Relaxed surfaces of LuBiNa2Te4 (P2/c)

Miller indices refer to the conventional cell with roughly a = 7.9 Å, b = 8.8 Å, c = 7.6 Å, beta = 108.9°. A slab's termination, or an adsorbate's site, needn't be the most stable one. Unless it was free, the lattice is the bulk crystal's, which may come from another functional.

A (10-1) slab (4 Bi, 4 Lu, 8 Na and 16 Te atoms), relaxed in r2SCAN+rVV10:
32
Lattice="8.8199 0 0 0 9.0019 0 0 0 24.8798" pbc="T T F"
Te 1.02 3.177 7.517
Te 5.603 3.165 7.518
Na 3.306 5.54 7.68
Te 5.618 7.957 7.714
Na 7.72 5.55 7.831
Te 0.997 7.959 7.812
Bi 3.301 1.218 7.912
Lu 7.731 1.128 8.067
Na 1.108 3.433 10.668
Na 5.51 3.433 10.655
Te 3.257 1.068 10.844
Bi 5.547 7.847 10.764
Lu 1.101 7.867 10.796
Te 3.273 5.767 10.877
Te 7.769 1.075 10.97
Te 7.752 5.736 11.029
Te 1.051 3.651 13.909
Te 1.068 7.992 13.851
Te 5.563 3.658 14.036
Te 5.546 7.961 14.003
Bi 3.273 5.88 14.116
Lu 7.719 5.86 14.084
Na 3.31 1.293 14.225
Na 7.711 1.293 14.212
Lu 1.089 3.598 16.813
Bi 5.519 3.508 16.968
Na 1.1 8.178 17.048
Te 7.823 5.769 17.068
Te 3.202 5.77 17.166
Na 5.514 8.188 17.199
Te 7.8 1.549 17.363
Te 3.217 1.561 17.362

A (20-1) slab (6 Bi, 6 Lu, 12 Na and 24 Te atoms), relaxed in r2SCAN+rVV10:
48
Lattice="8.8199 0 0 0 14.6939 0 0 0 28.7346" pbc="T T F"
Na 5.51 9.565 7.931
Te 3.155 11.301 8.624
Te 7.88 11.243 8.724
Bi 5.524 13.097 9.782
Na 7.711 5.783 9.903
Lu 1.091 13.092 9.943
Te 3.236 0.418 10.312
Te 7.791 0.447 10.322
Te 5.568 7.841 10.443
Te 1.076 7.75 10.576
Bi 3.244 9.76 11.281
Lu 7.749 9.755 11.335
Na 5.475 2.288 11.545
Na 1.135 2.252 11.684
Te 5.567 11.71 12.359
Te 3.25 4.507 12.522
Te 1.082 11.684 12.487
Te 7.789 4.428 12.593
Lu 1.1 6.52 13.341
Na 3.325 13.944 13.254
Na 7.709 13.949 13.258
Bi 5.509 6.479 13.45
Te 7.748 8.528 14.124
Te 3.283 8.454 14.21
Te 5.537 1.255 14.525
Te 1.072 1.182 14.611
Bi 3.311 3.231 15.285
Lu 7.72 3.189 15.394
Na 1.111 10.454 15.477
Na 5.495 10.459 15.48
Te 1.031 5.281 16.141
Te 5.57 5.203 16.213
Te 7.738 12.72 16.248
Te 3.253 12.693 16.376
Na 7.685 7.458 17.051
Na 3.345 7.422 17.189
Lu 1.071 14.648 17.4
Bi 5.576 14.643 17.453
Te 7.744 1.96 18.159
Te 3.252 1.868 18.291
Te 1.029 9.262 18.413
Te 5.584 9.291 18.422
Na 1.109 3.927 18.831
Lu 7.729 11.311 18.791
Bi 3.296 11.307 18.953
Te 0.94 13.16 20.011
Te 5.665 13.102 20.11
Na 3.31 0.144 20.804

A (100) slab (4 Bi, 4 Lu, 8 Na and 16 Te atoms), relaxed in r2SCAN+rVV10 with the first 12 atoms held:
32
Lattice="7.6087 0 0 0 8.8199 0 0 0 30.1318" pbc="T T F"
Te 0.651 1.058 13.076
Te 4.381 3.244 13.1
Te 0.577 5.576 13.1
Te 4.455 7.762 13.076
Na 5.686 1.1 15.066
Na 1.882 3.326 15.066
Na 5.686 5.494 15.066
Na 1.882 7.72 15.066
Te 6.991 3.244 17.032
Te 3.187 5.576 17.032
Te 3.113 1.058 17.056
Te 6.918 7.762 17.056
Na 0.519 1.208 8.115
Na 4.323 7.612 8.115
Te 5.594 1.071 9.602
Te 1.992 3.297 9.575
Te 5.797 5.523 9.575
Te 1.79 7.749 9.602
Lu 3.116 1.094 11.338
Bi 7.09 3.341 11.339
Bi 3.286 5.479 11.339
Lu 6.92 7.726 11.338
Lu 0.578 1.078 18.761
Bi 4.521 3.248 18.823
Bi 0.716 5.572 18.823
Lu 4.383 7.742 18.761
Te 5.7 0.982 20.517
Te 1.896 7.838 20.517
Te 1.867 3.2 20.584
Te 5.671 5.62 20.584
Na 6.844 3.255 21.981
Na 3.04 5.565 21.981
